Relaxed point defects in AgInTe2Sr4O12 (P-1)

Each is one defect in a periodic cell, named by the atoms that it adds and removes. Nearby atoms may have rearranged, and its site needn't be the most stable one. Unless it was free, the lattice is the bulk crystal's, which may come from another functional.

Te in place of one Sr atom (Ag4In4O48Sr15Te9, charge +2), loosely relaxed in r2SCAN:
80
Lattice="-5.7073 9.9914 0.015 -11.5101 -0.0049 -0.0107 5.7006 -3.1999 9.5822" pbc="T T T"
Ag -5.793 0.066 0.035
Ag -14.31 4.956 0.02
Ag -5.699 9.915 0.135
Sr -11.643 3.128 0.843
Sr -5.733 3.146 0.827
O -1.849 1.109 1.019
O -7.612 1.367 0.995
Sr -14.238 8.377 1.206
Sr -8.734 8.67 1.209
O -11.54 8.043 1.289
O -4.343 6.225 1.397
O -6.364 7.981 1.361
O -3.332 3.352 1.534
O -12.275 5.474 1.45
O -10.195 1.114 1.641
O -4.455 0.905 1.714
O -9.137 3.612 1.792
O -6.988 5.281 1.783
O -9.528 6.245 1.81
Te -8.657 1.767 2.529
Te -2.919 1.754 2.475
Te -11.394 6.686 2.593
Te -5.73 6.697 2.585
Te -8.535 5.072 2.997
O -7.071 2.641 3.249
O -1.307 2.631 3.216
O -8.237 0.03 3.295
Sr -2.796 4.945 3.376
O -2.535 0.088 3.451
O -13.048 7.156 3.475
O -4.606 7.943 3.529
Sr -0.014 0.223 3.633
Sr -5.73 0.189 3.707
O -7.355 6.998 3.675
O -10.409 7.882 3.744
O -10.911 5.254 3.818
O -5.236 5.32 3.844
O -4.003 2.388 3.977
O -9.743 2.243 4.054
In -8.658 -1.578 4.748
In -2.888 -1.606 4.817
In -11.448 3.397 4.817
In -5.764 3.43 4.807
O -1.661 4.494 5.59
O -1.06 -1.077 5.795
O -6.204 1.565 5.841
O -0.455 1.556 5.814
O -7.417 4.432 5.756
O -6.898 -1.061 5.869
O -4.243 -0.334 5.942
O 1.555 -0.3 5.919
Sr -11.442 6.682 6.038
Sr -5.714 6.645 6.087
O -3.206 6.697 6.058
Sr -2.934 1.813 6.205
O -8.962 6.734 6.219
Sr -8.686 1.854 6.333
O -4.358 4.129 6.328
O -10.157 4.16 6.43
Te -0.036 0.074 7.025
Te -5.807 0.083 7.056
Te -2.797 5.057 7.092
Te -8.576 5.065 7.171
O -1.351 5.977 7.915
O -1.635 0.34 8.024
O -2.332 3.466 8.024
O -7.101 5.947 8.005
O -5.419 -1.432 8.14
O 0.425 -1.432 8.094
O -7.371 0.425 8.087
O -4.775 1.255 8.149
Sr 2.917 -1.755 8.222
O 0.944 1.26 8.151
O -8.169 3.499 8.198
Sr -2.949 -1.769 8.313
O -3.978 5.665 8.468
Sr -5.69 3.603 8.556
Sr 0.103 3.642 8.64
O -9.707 5.682 8.605
Ag -2.866 1.723 9.396

Te in place of one In atom (Ag4In3O48Sr16Te9, charge +1), loosely relaxed in r2SCAN:
80
Lattice="-5.7073 9.9914 0.015 -11.5101 -0.0049 -0.0107 5.7006 -3.1999 9.5822" pbc="T T T"
Ag -5.758 -0.004 -0.003
Ag -8.612 4.99 0.002
Sr -5.844 3.148 0.892
Sr -11.618 3.161 0.887
O -7.599 1.113 1.03
O -1.832 1.126 1.036
Sr -14.395 8.544 1.251
Sr -8.628 8.56 1.292
O -11.922 8.173 1.417
O -6.149 8.173 1.421
O -9.187 3.335 1.529
O -3.405 3.327 1.525
O -12.5 5.494 1.481
O -6.739 5.467 1.466
O -9.88 6.375 1.474
O -4.135 6.363 1.487
O -10.186 0.818 1.709
O -4.431 0.843 1.704
Te -2.941 1.745 2.469
Te -8.708 1.76 2.452
Te -11.434 6.691 2.505
Te -5.716 6.668 2.505
O -7.095 2.625 3.198
O -1.338 2.634 3.205
Sr -8.563 4.975 3.334
Sr -2.808 4.959 3.324
O -8.289 0.066 3.487
O -2.531 0.092 3.46
Sr -5.765 0.145 3.632
Sr -0.055 0.134 3.629
O -7.242 7.13 3.659
O -13.041 7.163 3.666
O -10.373 7.866 3.67
O -4.564 7.86 3.675
O -11.047 5.259 3.789
O -5.277 5.251 3.786
O -9.776 2.333 3.991
O -4.015 2.349 3.993
In -5.76 3.389 4.79
In -0.004 3.394 4.796
In -8.612 8.389 4.798
Te -2.855 8.383 4.805
O -7.5 4.432 5.592
O -1.742 4.452 5.595
O -6.244 1.529 5.795
O -0.473 1.528 5.796
O -6.949 -1.084 5.913
O -1.15 -1.083 5.919
O 1.512 -0.38 5.927
O -4.273 -0.345 5.924
Sr -11.454 6.648 5.959
Sr -5.758 6.637 5.951
O -8.98 6.69 6.119
O -3.229 6.726 6.084
Sr -8.712 1.819 6.258
Sr -2.954 1.81 6.252
O -10.179 4.15 6.376
O -4.421 4.163 6.381
Te -5.8 0.115 7.078
Te -0.085 0.094 7.08
Te -8.577 5.037 7.114
Te -2.811 5.025 7.131
O -7.086 5.936 7.882
O -1.338 5.975 7.872
O -7.382 0.419 8.096
O -1.641 0.417 8.108
O -4.782 1.324 8.113
O 0.98 1.292 8.107
O -8.115 3.455 8.058
O -2.336 3.456 8.063
O -5.36 -1.384 8.168
O 0.395 -1.385 8.177
Sr -2.881 -1.773 8.283
Sr 2.869 -1.754 8.331
O -9.689 5.659 8.543
O -3.925 5.682 8.544
Sr -5.678 3.639 8.691
Sr 0.1 3.62 8.698
Ag 5.7 -3.2 9.579
Ag 2.848 1.793 9.588

In in place of one O atom (Ag4In5O47Sr16Te8, charge +1), loosely relaxed in r2SCAN:
80
Lattice="-5.7073 9.9914 0.015 -11.5101 -0.0049 -0.0107 5.7006 -3.1999 9.5822" pbc="T T T"
Ag -5.723 -0.01 0.021
Ag -14.318 4.988 0.015
In -7.889 5.628 0.38
O -7.662 1.25 1.023
Sr -5.733 3.074 0.982
O -1.892 1.118 1.074
Sr -11.884 3.114 1.056
O -4.096 6.414 1.328
O -6.157 8.26 1.257
Sr -14.372 8.566 1.346
O -12.425 5.513 1.439
O -9.802 6.412 1.417
O -11.859 8.191 1.401
Sr -8.62 8.72 1.405
O -3.308 3.368 1.609
O -10.218 0.844 1.791
O -4.473 0.913 1.772
O -9.359 3.415 1.829
Te -5.696 6.74 2.422
Te -8.729 1.753 2.541
Te -2.948 1.762 2.546
Te -11.41 6.7 2.499
O -7.14 2.672 3.21
O -1.336 2.607 3.307
Sr -2.851 5.046 3.403
O -8.254 0.064 3.459
O -2.523 0.137 3.518
Sr -5.798 0.085 3.633
Sr -8.549 5.049 3.577
O -12.978 7.149 3.618
O -10.347 7.848 3.647
O -4.547 7.828 3.599
Sr -0.022 0.084 3.718
O -7.306 7.304 3.678
O -5.297 5.089 3.785
O -11.013 5.25 3.759
O -4.009 2.341 4.049
O -9.776 2.24 4.12
In -8.627 -1.607 4.791
In -2.896 -1.562 4.819
In -5.733 3.335 4.834
In -11.476 3.376 4.801
O -7.42 4.395 5.649
O -1.691 4.416 5.627
O -6.364 1.446 5.704
O -4.294 -0.311 5.846
O -0.417 1.516 5.85
Sr -5.702 6.616 5.799
Sr -11.429 6.63 5.877
O -6.903 -1.181 6.037
O -1.144 -1.099 6.042
O 1.532 -0.414 6.041
O -8.919 6.635 6.066
O -3.221 6.676 6.097
Sr -2.862 1.842 6.211
Sr -8.736 1.789 6.331
O -10.101 4.18 6.351
O -4.339 4.159 6.441
Te -5.81 0.109 7.013
Te -0.034 0.099 7.141
Te -8.488 5.039 7.121
Te -2.765 5.075 7.139
O -4.791 1.525 7.807
O -6.953 5.927 7.827
O -1.242 5.98 7.824
O -8.095 3.472 8.093
O -2.261 3.471 8.102
Sr -2.612 -1.942 8.178
Sr 2.876 -1.765 8.25
O -5.11 -1.191 8.245
O -7.302 0.403 8.159
O -1.618 0.464 8.157
O 0.985 1.33 8.17
O 0.401 -1.331 8.332
O -9.553 5.74 8.547
Sr 0.332 3.812 8.608
O -3.81 5.69 8.614
Sr -5.636 3.701 8.701
Ag -3.718 0.478 9.325
Ag -5.746 -3.061 9.526

In in place of one O atom (Ag4In5O47Sr16Te8, charge +3), loosely relaxed in r2SCAN:
80
Lattice="-5.7073 9.9914 0.015 -11.5101 -0.0049 -0.0107 5.7006 -3.1999 9.5822" pbc="T T T"
Ag -5.707 0.011 0.029
Ag -14.326 4.991 0.027
In -7.924 5.677 0.513
O -7.636 1.143 1.022
Sr -5.716 3.063 0.974
O -1.887 1.105 1.087
Sr -11.895 3.122 1.051
O -4.296 6.281 1.332
O -6.209 8.197 1.311
Sr -14.327 8.514 1.291
O -12.465 5.553 1.422
O -9.798 6.382 1.394
O -11.815 8.204 1.41
Sr -8.715 8.756 1.378
O -3.289 3.361 1.609
O -10.259 1.063 1.74
O -8.975 3.512 1.712
O -4.464 0.912 1.809
Te -8.669 1.768 2.501
Te -11.415 6.698 2.498
Te -5.741 6.757 2.479
Te -2.934 1.762 2.561
O -7.034 2.558 3.222
O -1.328 2.605 3.315
O -8.353 0.048 3.421
Sr -2.843 5.021 3.431
O -2.492 0.126 3.536
Sr -5.842 0.05 3.63
O -5.439 5.171 3.589
O -12.98 7.168 3.609
O -7.267 7.167 3.621
O -10.291 7.814 3.635
O -4.569 7.815 3.575
Sr 0.036 0.155 3.698
Sr -8.62 4.984 3.691
O -11.065 5.231 3.733
O -9.692 2.401 4.045
O -3.978 2.408 4.06
In -8.627 -1.609 4.803
In -2.881 -1.56 4.812
In -5.737 3.31 4.827
In -11.483 3.371 4.805
O -6.355 1.425 5.705
O -7.358 4.386 5.693
O -1.679 4.392 5.678
O -4.288 -0.339 5.87
O -0.391 1.525 5.855
Sr -11.428 6.625 5.906
Sr -5.685 6.633 5.907
O -6.904 -1.193 6.05
O -1.16 -1.084 6.042
O 1.517 -0.408 6.003
O -8.881 6.633 6.031
O -3.201 6.661 6.09
Sr -2.851 1.824 6.22
Sr -8.724 1.794 6.314
O -10.074 4.199 6.303
O -4.345 4.181 6.38
Te -5.812 0.103 7.016
Te -0.022 0.104 7.143
Te -8.494 5.048 7.132
Te -2.772 5.061 7.157
O -4.782 1.537 7.787
O -6.985 5.93 7.877
O -1.254 5.953 7.879
O -8.161 3.487 8.134
Sr -2.639 -1.911 8.194
Sr 2.889 -1.747 8.25
O -7.305 0.424 8.153
O -1.572 0.5 8.224
O 1.031 1.308 8.164
O -2.298 3.445 8.175
O 0.399 -1.36 8.283
O -5.121 -1.151 8.304
O -9.611 5.755 8.516
Sr 0.3 3.757 8.556
O -3.864 5.68 8.583
Sr -5.664 3.691 8.68
Ag -3.758 0.556 9.306
Ag -5.763 -3.099 9.558

In in place of one O atom (Ag4In5O47Sr16Te8, charge +5), loosely relaxed in r2SCAN:
80
Lattice="-5.7073 9.9914 0.015 -11.5101 -0.0049 -0.0107 5.7006 -3.1999 9.5822" pbc="T T T"
Ag -5.628 0.063 0.023
Ag -9.651 3.157 0.004
Ag -11.399 0.115 0.078
Ag -2.99 5.144 0.071
In -8.361 5.354 0.052
O -7.64 1.091 1.044
Sr -12.162 3.308 1.033
O -1.827 1 1.114
Sr -5.735 3.061 1.084
O -6.918 6.543 1.073
Sr -14.128 8.566 1.177
O -9.893 6.221 1.288
O -4.309 6.704 1.306
O -12.646 5.69 1.43
O -11.667 8.236 1.368
Sr -8.778 8.61 1.358
O -3.194 3.308 1.525
O -10.269 1.456 1.705
O -8.361 3.652 1.678
O -4.435 0.862 1.856
Te -8.581 1.841 2.53
Te -11.437 6.713 2.465
Te -2.906 1.72 2.564
Te -5.701 6.738 2.553
O -6.901 2.324 3.333
O -1.319 2.615 3.335
O -5.493 5.036 3.273
O -8.531 0.08 3.392
Sr -2.787 5.016 3.463
O -2.421 0.138 3.577
O -12.944 7.304 3.592
O -7.201 7.275 3.581
O -10.18 7.74 3.556
Sr -5.869 0.003 3.677
Sr 0.133 0.309 3.743
Sr -8.681 5.137 3.66
O -11.147 5.239 3.668
O -4.643 7.816 3.719
O -3.941 2.507 4.002
O -9.579 2.597 4.021
In -8.632 -1.559 4.82
In -2.881 -1.499 4.826
In -5.729 3.339 4.834
In -11.47 3.435 4.804
O -7.331 4.498 5.652
O -1.649 4.509 5.666
O -4.308 -0.273 5.819
O -6.241 1.563 5.891
O -0.382 1.616 5.898
O -6.914 -1.057 5.996
O 1.485 -0.352 6.034
Sr -11.429 6.713 5.988
O -8.841 6.698 6.023
Sr -5.664 6.744 6.036
O -1.217 -0.96 6.125
Sr -2.884 1.813 6.141
O -3.179 6.747 6.151
Sr -8.677 1.807 6.308
O -10.074 4.271 6.259
O -4.352 4.268 6.287
Te -5.77 0.122 7.067
Te -8.516 5.082 7.107
Te -2.78 5.094 7.137
Te -0.024 0.196 7.19
O -7.014 5.926 7.935
O -4.64 1.393 8.03
O -2.344 3.409 8.024
O -1.276 5.936 7.96
O -5.159 -1.348 8.123
O -8.18 3.507 8.085
Sr -2.542 -1.911 8.151
O -7.261 0.443 8.209
O 1.051 1.375 8.192
Sr 2.883 -1.707 8.308
O 0.338 -1.297 8.307
O -1.588 0.637 8.343
Sr 0.215 3.763 8.485
O -9.652 5.788 8.494
Sr -5.707 3.654 8.582
O -3.903 5.629 8.566

In in place of one O atom (Ag4In5O47Sr16Te8, charge +2, atomic moments summing to 0.9 μB), relaxed in r2SCAN:
80
Lattice="-5.7073 9.9914 0.015 -11.5101 -0.0049 -0.0107 5.7006 -3.1999 9.5822" pbc="T T T"
Ag -5.707 0.006 0.023
Ag -14.33 4.975 0.024
In -7.911 5.642 0.468
O -7.655 1.154 1.02
Sr -11.894 3.116 1.049
Sr -5.726 3.064 0.973
O -1.893 1.112 1.075
O -4.195 6.342 1.348
O -6.168 8.25 1.315
Sr -14.34 8.513 1.309
O -12.447 5.539 1.419
O -9.8 6.396 1.399
O -11.832 8.2 1.403
Sr -8.664 8.737 1.387
O -3.302 3.359 1.612
O -9.034 3.503 1.737
O -4.467 0.904 1.805
O -10.273 1.063 1.757
Te -8.683 1.774 2.512
Te -11.412 6.698 2.493
Te -5.728 6.745 2.468
Te -2.939 1.758 2.558
O -7.04 2.559 3.213
O -1.324 2.605 3.305
O -8.358 0.049 3.423
Sr -2.852 5.031 3.419
O -2.492 0.13 3.53
Sr -5.851 0.056 3.616
O -12.982 7.164 3.604
O -10.317 7.825 3.639
O -4.566 7.813 3.603
Sr 0.023 0.12 3.694
Sr -8.594 5.017 3.672
O -5.373 5.136 3.698
O -11.047 5.235 3.736
O -7.286 7.227 3.67
O -9.691 2.393 4.071
O -3.974 2.387 4.062
In -2.886 -1.56 4.813
In -5.73 3.318 4.826
In -11.481 3.373 4.803
In -14.343 8.376 4.811
O -6.369 1.426 5.692
O -7.389 4.369 5.693
O -1.684 4.403 5.65
O -0.395 1.518 5.843
O -4.294 -0.329 5.853
Sr -11.431 6.62 5.892
Sr -5.696 6.62 5.865
O -6.908 -1.195 6.033
O -1.153 -1.092 6.045
O 1.525 -0.405 6.015
O -8.899 6.626 6.046
O -3.21 6.664 6.092
Sr -2.85 1.828 6.218
Sr -8.734 1.803 6.326
O -10.096 4.191 6.334
O -4.347 4.172 6.403
Te -5.818 0.103 7.002
Te -0.025 0.099 7.139
Te -8.5 5.042 7.137
Te -2.77 5.063 7.147
O -4.797 1.533 7.781
O -6.979 5.929 7.862
O -1.25 5.963 7.855
O -7.31 0.412 8.145
O -8.146 3.487 8.141
O -2.292 3.456 8.137
Sr -2.635 -1.922 8.188
Sr 2.888 -1.761 8.245
O -1.589 0.475 8.194
O 1.006 1.321 8.165
O 0.412 -1.347 8.302
O -5.126 -1.17 8.269
O -9.593 5.757 8.536
Sr 0.306 3.782 8.597
O -3.84 5.686 8.595
Sr -5.65 3.698 8.685
Ag -3.763 0.531 9.302
Ag -5.751 -3.083 9.552

In in place of one Ag atom (Ag3In5O48Sr16Te8, charge +2), loosely relaxed in r2SCAN:
80
Lattice="-5.7073 9.9914 0.015 -11.5101 -0.0049 -0.0107 5.7006 -3.1999 9.5822" pbc="T T T"
Sr -5.825 3.163 0.911
Sr -11.606 3.305 0.904
O -1.69 1.042 0.965
O -7.599 1.12 1.001
O -6.124 8.247 1.279
Sr -14.274 8.466 1.26
Sr -8.701 8.468 1.345
O -3.299 3.247 1.442
O -6.723 5.549 1.411
O -11.835 8.173 1.398
O -9.19 3.29 1.527
O -12.541 5.536 1.468
O -9.909 6.293 1.48
O -4.136 6.377 1.473
O -10.228 0.746 1.596
O -4.334 0.78 1.67
Te -8.71 1.704 2.43
Te -2.872 1.702 2.449
Te -11.453 6.685 2.52
Te -5.697 6.729 2.487
O -7.114 2.608 3.204
O -1.303 2.615 3.181
Sr -8.532 4.962 3.31
Sr -2.827 4.957 3.323
O -8.292 0.05 3.395
O -2.469 0.086 3.458
O -7.278 7.188 3.537
Sr -5.779 0.143 3.619
O -13.016 7.132 3.636
O -4.628 7.877 3.649
Sr 0.013 0.148 3.705
O -10.347 7.865 3.657
O -11.033 5.224 3.76
O -5.325 5.261 3.754
O -3.996 2.349 3.939
O -9.814 2.247 3.951
In -5.757 3.391 4.792
In -0.002 3.394 4.797
In -14.365 8.385 4.794
In -8.61 8.387 4.8
O -7.519 4.434 5.643
O -1.701 4.533 5.633
O -6.188 1.521 5.829
O -0.48 1.558 5.823
O -6.884 -1.096 5.934
O -1.164 -1.083 5.927
O 1.503 -0.35 5.949
Sr -11.526 6.635 5.878
O -4.233 -0.406 6.047
Sr -5.733 6.638 5.964
O -9.045 6.697 6.127
O -3.219 6.733 6.192
Sr -8.686 1.827 6.259
Sr -2.981 1.821 6.273
O -10.211 4.169 6.404
O -4.4 4.177 6.38
Te -5.816 0.052 7.095
Te -0.061 0.097 7.065
Te -8.64 5.08 7.134
Te -2.803 5.078 7.155
O -7.178 6.002 7.912
O -1.282 6.032 7.989
O -7.377 0.404 8.109
O -1.606 0.49 8.103
O 1.027 1.248 8.115
O -8.212 3.535 8.139
O -2.326 3.492 8.057
Sr -2.812 -1.686 8.241
O 0.321 -1.389 8.188
O -4.793 1.234 8.172
Sr 2.759 -1.685 8.328
O -5.388 -1.464 8.305
O -9.821 5.74 8.621
O -3.912 5.664 8.584
Sr 0.091 3.478 8.681
Sr -5.688 3.621 8.673
Ag -8.661 1.789 9.576
Ag -2.906 1.79 9.583
In -11.514 6.785 9.585
Ag -5.761 6.787 9.59

In in place of one Sr atom (Ag4In5O48Sr15Te8, charge +1), loosely relaxed in r2SCAN:
80
Lattice="-5.7073 9.9914 0.015 -11.5101 -0.0049 -0.0107 5.7006 -3.1999 9.5822" pbc="T T T"
Ag -8.582 4.913 0.014
Ag -17.16 9.92 0.039
Ag -11.578 9.97 0.011
Sr -11.58 3.106 0.883
Sr -5.78 3.127 0.89
O -1.808 1.087 1.039
O -7.654 1.29 0.976
Sr -8.689 8.629 1.249
O -11.833 8.046 1.299
Sr -14.367 8.48 1.305
O -4.239 6.294 1.44
O -6.29 8.033 1.407
O -3.31 3.335 1.474
O -12.345 5.395 1.567
O -4.432 0.88 1.682
O -10.196 0.98 1.686
O -9.696 6.343 1.654
O -6.849 5.303 1.757
O -9.16 3.525 1.891
Te -8.677 1.77 2.524
Te -2.916 1.756 2.455
Te -11.368 6.686 2.549
Te -5.734 6.643 2.57
O -7.019 2.517 3.236
O -1.299 2.63 3.22
In -8.557 5.134 3.225
O -8.235 0.027 3.35
Sr -2.78 4.932 3.339
O -2.536 0.106 3.465
Sr -0.032 0.189 3.648
O -12.964 7.075 3.626
O -4.627 7.908 3.597
Sr -5.738 0.224 3.699
O -7.355 6.993 3.719
O -10.392 7.95 3.662
O -10.751 5.277 3.854
O -5.19 5.318 3.88
O -4.005 2.41 3.953
O -9.781 2.159 4.083
In -2.925 -1.594 4.796
In -11.44 3.395 4.791
In -5.801 3.456 4.778
In -14.341 8.398 4.754
O -7.745 4.467 5.274
O -1.7 4.441 5.599
O -0.455 1.548 5.838
O -1.164 -1.061 5.895
O -6.915 -1.006 5.897
O -4.256 -0.303 5.939
O -6.199 1.609 5.865
O 1.493 -0.407 5.964
Sr -11.548 6.697 5.967
Sr -5.607 6.778 5.989
O -3.131 6.725 6.114
Sr -2.945 1.836 6.229
O -9.087 6.733 6.159
Sr -8.702 1.741 6.279
O -10.234 4.143 6.442
O -4.412 4.178 6.352
Te -8.607 5.049 7.032
Te -5.799 0.11 7.083
Te -0.069 0.088 7.075
Te -2.803 5.054 7.115
O -7.039 5.897 7.694
O -8.009 3.45 7.875
O -1.308 5.915 7.927
O -7.357 0.427 8.135
O -1.64 0.421 8.094
O -2.407 3.461 8.069
Sr -2.881 -1.772 8.236
O -5.365 -1.406 8.152
O 0.351 -1.425 8.163
O 0.982 1.248 8.163
O -4.752 1.28 8.159
Sr 2.866 -1.727 8.305
O -3.944 5.719 8.504
Sr -5.627 3.62 8.603
O -9.588 5.598 8.588
Sr 0.067 3.617 8.667
Ag -8.554 1.903 9.57

In in place of one Sr atom (Ag4In5O48Sr15Te8, charge -1), loosely relaxed in r2SCAN:
80
Lattice="-5.7073 9.9914 0.015 -11.5101 -0.0049 -0.0107 5.7006 -3.1999 9.5822" pbc="T T T"
Ag -0.002 -0.009 0.083
Ag -5.746 0.675 0.13
Ag -2.912 4.878 0.061
Sr -11.596 3.191 0.902
O -7.854 0.913 0.983
O -1.857 1.236 1.015
In -5.836 3.362 1.11
Sr -14.274 8.479 1.224
Sr -8.667 8.533 1.295
O -6.192 8.086 1.369
O -11.804 8.21 1.393
O -9.164 3.325 1.514
O -6.671 5.403 1.537
O -12.502 5.545 1.457
O -9.861 6.33 1.505
O -4.111 6.366 1.531
O -3.573 3.299 1.664
O -10.361 0.975 1.793
O -4.315 0.602 1.853
Te -8.746 1.726 2.448
Te -2.936 1.714 2.526
Te -11.431 6.719 2.514
Te -5.684 6.691 2.563
O -7.057 2.582 3.126
O -1.361 2.721 3.21
O -8.324 0.069 3.437
Sr -8.575 4.935 3.355
Sr -2.774 4.997 3.373
O -2.396 0.102 3.507
O -7.281 7.085 3.64
O -13 7.178 3.62
Sr -5.83 0.1 3.67
Sr 0.016 0.147 3.719
O -10.347 7.865 3.695
O -4.632 7.878 3.687
O -11.056 5.264 3.785
O -5.249 5.255 3.842
O -9.7 2.442 4.022
O -4.026 2.253 4.07
In -2.877 -1.592 4.78
In 2.843 -1.585 4.8
In -11.504 3.397 4.801
In -5.735 3.378 4.801
O -1.734 4.439 5.633
O -7.487 4.414 5.652
O -1.113 -1.078 5.834
O 1.514 -0.211 5.8
O -6.255 1.519 5.794
O -0.497 1.573 5.808
O -6.909 -1.097 5.958
O -4.253 -0.356 5.979
Sr -5.724 6.644 6.017
Sr -11.465 6.659 5.952
O -8.965 6.701 6.148
O -3.216 6.682 6.099
Sr -2.944 1.82 6.301
Sr -8.697 1.869 6.288
O -4.408 4.146 6.418
O -10.17 4.173 6.402
Te -0.024 0.08 7.011
Te -5.817 0.111 7.086
Te -2.817 5.058 7.149
Te -8.569 5.061 7.17
O 0.543 -1.527 7.829
O -1.319 5.974 7.891
O -1.615 0.365 7.989
O 1.014 1.283 8.042
O -7.083 5.95 7.965
O -7.392 0.452 8.104
O -4.789 1.337 8.119
O -2.344 3.485 8.116
O -5.385 -1.352 8.228
O -8.154 3.486 8.156
Sr 2.946 -1.765 8.272
Sr -2.909 -1.737 8.279
O -9.715 5.685 8.567
O -3.933 5.704 8.56
Sr 0.11 3.601 8.717
Sr -5.666 3.72 8.73
Ag -2.821 1.72 9.574

In in place of one Te atom (Ag4In5O48Sr16Te7, charge -3), loosely relaxed in r2SCAN:
80
Lattice="-5.7073 9.9914 0.015 -11.5101 -0.0049 -0.0107 5.7006 -3.1999 9.5822" pbc="T T T"
Ag -2.861 4.951 0.037
O -7.458 0.963 0.84
Sr -5.975 3.034 0.893
Sr -11.46 3.069 0.904
O -1.924 1.172 0.982
O -9.124 3.47 1.258
Sr -14.451 8.741 1.324
O -6.218 8.074 1.376
Sr -8.633 8.584 1.373
O -10.356 0.79 1.525
O -12.429 5.423 1.511
O -6.616 5.402 1.502
O -4.079 6.435 1.546
O -9.899 6.464 1.51
O -12.024 8.121 1.457
O -3.532 3.308 1.563
O -4.426 0.773 1.824
In -8.68 1.753 2.387
Te -2.941 1.746 2.487
Te -5.696 6.679 2.55
Te -11.46 6.693 2.563
O -6.872 2.685 3.202
O -1.345 2.678 3.155
Sr -8.554 4.806 3.209
Sr -2.793 4.942 3.283
O -8.354 -0.085 3.512
O -2.4 0.102 3.462
Sr -5.958 0.173 3.6
Sr 0.134 0.272 3.624
O -7.321 7.044 3.629
O -10.404 7.944 3.685
O -4.72 7.896 3.715
O -10.958 5.298 3.822
O -12.989 7.01 3.756
O -5.202 5.305 3.862
O -9.894 2.467 4.034
O -3.907 2.365 4.065
In -2.895 -1.585 4.766
In -5.731 3.397 4.761
In -0.019 3.429 4.811
In -2.88 8.343 4.797
O -7.554 4.408 5.562
O -1.78 4.463 5.569
O -6.272 1.515 5.773
O -0.538 1.541 5.821
O -1.168 -1.091 5.939
O -4.283 -0.331 5.909
O 1.474 -0.314 5.919
Sr -11.424 6.695 5.943
Sr -5.793 6.677 5.928
O -6.953 -1.121 5.99
Sr -8.734 1.832 6.124
O -8.946 6.737 6.172
O -3.32 6.698 6.171
Sr -2.963 1.783 6.297
O -4.427 4.116 6.435
O -10.234 4.224 6.432
Te -5.841 0.109 7.047
Te -0.057 0.1 7.055
Te -8.571 5.031 7.109
Te -2.825 5.042 7.118
O -7.018 5.83 7.845
O -1.332 5.994 7.821
O -8.156 3.406 8.017
O -2.248 3.467 8.022
O 0.458 -1.369 8.147
O -1.604 0.402 8.109
O -7.396 0.45 8.095
O -4.814 1.346 8.054
O 0.982 1.338 8.064
Sr 2.91 -1.713 8.245
O -5.363 -1.35 8.159
Sr -2.903 -1.745 8.396
O -3.881 5.593 8.62
O -9.633 5.672 8.558
Sr -5.739 3.601 8.757
Sr 0.169 3.611 8.752
Ag -2.858 1.94 9.546
Ag -0.093 6.745 9.545
Ag -5.668 6.73 9.588

In in place of one Te atom (Ag4In5O48Sr16Te7, charge -2, atomic moments summing to 1 μB), loosely relaxed in r2SCAN:
80
Lattice="-5.7073 9.9914 0.015 -11.5101 -0.0049 -0.0107 5.7006 -3.1999 9.5822" pbc="T T T"
Ag -2.867 4.95 0.036
O -7.425 0.951 0.846
Sr -11.482 3.105 0.891
Sr -5.943 3.06 0.901
O -1.89 1.157 0.985
O -9.09 3.445 1.218
Sr -14.409 8.692 1.307
O -10.317 0.818 1.448
O -11.973 8.127 1.435
O -6.209 8.106 1.368
Sr -8.649 8.562 1.382
O -12.443 5.439 1.496
O -6.651 5.432 1.479
O -9.889 6.412 1.489
O -4.1 6.423 1.535
O -3.498 3.298 1.55
O -4.41 0.766 1.801
In -8.649 1.745 2.399
Te -2.928 1.737 2.486
Te -5.706 6.691 2.542
Te -11.452 6.685 2.551
O -6.874 2.693 3.2
O -1.333 2.67 3.157
Sr -8.547 4.811 3.238
Sr -2.797 4.943 3.292
O -8.361 -0.093 3.487
O -2.396 0.1 3.462
Sr -5.94 0.163 3.598
Sr 0.139 0.275 3.614
O -7.324 7.06 3.615
O -12.987 7.027 3.729
O -10.383 7.928 3.662
O -4.72 7.897 3.707
O -10.969 5.288 3.808
O -5.225 5.302 3.842
O -9.888 2.469 4.009
O -3.911 2.361 4.051
In -2.894 -1.583 4.77
In -5.728 3.396 4.766
In -0.018 3.425 4.812
In -2.883 8.342 4.798
O -7.549 4.41 5.583
O -1.775 4.463 5.607
O -6.257 1.522 5.791
O -0.532 1.54 5.821
O -4.282 -0.34 5.919
O 1.471 -0.321 5.927
Sr -11.439 6.688 5.947
Sr -5.8 6.675 5.931
O -6.954 -1.112 5.983
O -1.181 -1.087 5.963
Sr -8.735 1.834 6.136
O -8.95 6.736 6.169
O -3.316 6.694 6.179
Sr -2.963 1.788 6.285
O -4.426 4.117 6.44
O -10.239 4.233 6.426
Te -5.835 0.099 7.051
Te -0.063 0.101 7.061
Te -8.585 5.043 7.117
Te -2.837 5.046 7.142
O -7.033 5.838 7.868
O -1.345 6 7.864
O -8.191 3.423 8.038
O -1.608 0.428 8.128
O -7.382 0.46 8.102
O -4.789 1.316 8.08
O 0.985 1.328 8.072
O -2.285 3.467 8.071
O -5.381 -1.373 8.167
O 0.439 -1.366 8.163
Sr 2.896 -1.694 8.253
Sr -2.913 -1.731 8.4
O -3.914 5.608 8.629
O -9.657 5.695 8.562
Sr -5.761 3.59 8.735
Sr 0.168 3.601 8.741
Ag -2.881 1.906 9.555
Ag -5.683 6.747 9.577
Ag -0.094 6.746 9.574
